Crystal record: CaAuZn2Si (I4mm)

This crystal was derived from CaAuZn2Ge (I4mm; itself a constructed crystal) by replacing Ge by Si.

Method
r2SCAN: meta-GGA DFT (our DFT code), gave the structure
HSE06: hybrid DFT (our DFT code), relaxed for itself
PBEsol: plane-wave DFT (our DFT code), relaxed for itself

Computing times, on virtual CPUs of a shared AMD EPYC server
Method | k-points | One run
r2SCAN (our DFT code) | 9×9×9 | 56 s on 1 CPU
PBEsol (our DFT code) | 9×9×9 | 40 s on 1 CPU
rMS-RPBEl (VASP) | 9×9×9 | not given
r2SCAN+SOC (our DFT code) | 9×9×9 | 96 s on 1 CPU
HSE06 (our DFT code) | 7×7×7 | 44 s on 4 CPUs
HSE12s (our DFT code) | 7×7×7 | 61 s on 4 CPUs
One run is the wall time to compute the 5-atom cell from scratch, at fixed geometry with those k-points, plus any analysis of its bands, orbitals and charges, which differs between methods.

HSE06 tends to make a metal's bands too wide and its moments too large, so a GGA is often nearer to measurement. The density of states is a broadened average over interpolated bands, and can be 20% or more from the value at the Fermi level itself.

Structure
data_CaAuZn2Si
_symmetry_space_group_name_H-M 'I4mm'
_symmetry_Int_Tables_number 107
_cell_length_a 4.126
_cell_length_b 4.126
_cell_length_c 10.96
_cell_angle_alpha 90
_cell_angle_beta 90
_cell_angle_gamma 90
loop_
_atom_site_label
_atom_site_fract_x
_atom_site_fract_y
_atom_site_fract_z
Ca1 0 0 0.0021
Zn1 0 0.5 0.2641
Si1 0 0 0.39
Au1 0 0 0.613

Properties
Property | Method and value
Formation energy (eV/atom) | r2SCAN gives −0.494, HSE06 gives −0.441, PBEsol gives −0.467
Volume per atom (Å³) | r2SCAN gives 18.65, HSE06 gives 19.11, PBEsol gives 18.29
Bulk modulus (GPa) | HSE06 gives 77, PBEsol gives 85
Density of states at E_F (states/eV per atom) | r2SCAN gives 0.29, HSE06 gives 0.27, PBEsol gives 0.31
Shear modulus (GPa) | HSE06 gives 35, PBEsol gives 37
Debye temperature from elasticity (K) | HSE06 gives 281, PBEsol gives 285

It has no band gap in r2SCAN. It has none in HSE06 or HSE12s either.

Stability
At 0 K, r2SCAN finds no imaginary vibration at the zone centre.